Relaxed structures from a DFT study of the recoil ejection of Cl from the surface of initially bare Si(100), with buckled dimers (p(2×2)), then modified (added Cl: 5.1 per nm²)

They can include metastable forms, forms that only their symmetry keeps from distorting, and reference structures, such as a clean host or a free molecule. Many lattices were held, and may come from another functional. Learned potentials proposed many of the starting structures, and made any amorphous part.

A slab (6 Cl, 16 H and 56 Si atoms), relaxed in r2SCAN with the first 32 atoms held:
78
Lattice="10.8715 0 0 0 10.8715 0 0 0 24.9" pbc="T T F"
H 0.814 0.797 2.007
H 6.227 0.815 2
H 1.92 1.904 2.007
H 7.338 1.927 2
H 3.515 3.532 2.007
H 8.969 3.509 2
H 4.622 4.638 2.007
H 10.08 4.62 2
H 6.25 6.233 2.007
H 0.791 6.251 2
H 7.356 7.339 2.007
H 1.903 7.362 2
H 3.533 8.945 2
H 8.951 8.968 2.007
H 4.644 10.056 2
H 10.057 10.074 2.007
Si 0 0 2.928
Si 5.436 0 2.928
Si 2.718 2.718 2.928
Si 8.154 2.718 2.928
Si 0 5.436 2.928
Si 5.436 5.436 2.928
Si 2.718 8.154 2.928
Si 8.154 8.154 2.928
Si 4.077 1.359 4.287
Si 9.513 1.359 4.287
Si 1.359 4.077 4.287
Si 6.795 4.077 4.287
Si 4.077 6.795 4.287
Si 9.513 6.795 4.287
Si 1.359 9.513 4.287
Si 6.795 9.513 4.287
Si 8.136 0.02 5.643
Si 5.465 2.682 5.641
Si 10.847 2.742 5.646
Si 8.165 5.424 5.646
Si 2.698 5.454 5.643
Si 0.036 8.125 5.641
Si 5.407 8.182 5.648
Si 2.736 10.853 5.648
Si 1.356 1.362 6.93
Si 4.075 4.059 6.904
Si 6.786 6.803 6.933
Si 9.531 9.514 6.904
Si 6.793 1.346 7.089
Si 9.504 4.085 7.073
Si 1.372 6.796 7.089
Si 4.07 9.519 7.089
Si 10.868 0 8.247
Si 2.718 2.722 8.247
Si 5.397 5.443 8.234
Si 8.146 8.192 8.234
Si 8.154 2.723 8.471
Si 10.867 5.436 8.471
Si 2.732 8.149 8.501
Si 5.44 10.858 8.501
Si 9.57 1.295 9.726
Si 4.008 1.427 9.734
Si 1.423 4.019 9.726
Si 6.696 4.119 9.721
Si 9.47 6.894 9.721
Si 1.29 9.581 9.734
Si 4.197 6.759 9.761
Si 6.83 9.393 9.761
Si 7.387 6.202 10.502
Si 2.206 0.512 10.944
Si 0.494 2.224 10.936
Si 3.207 4.973 10.934
Si 8.616 10.383 10.934
Si 4.893 3.243 10.951
Si 10.347 8.696 10.95
Si 5.832 7.757 11.176
Cl 2.715 0.003 12.876
Cl 8.122 0 12.876
Cl 10.844 2.746 12.863
Cl 5.434 2.785 12.886
Cl 2.718 5.467 12.876
Cl 10.805 8.155 12.886
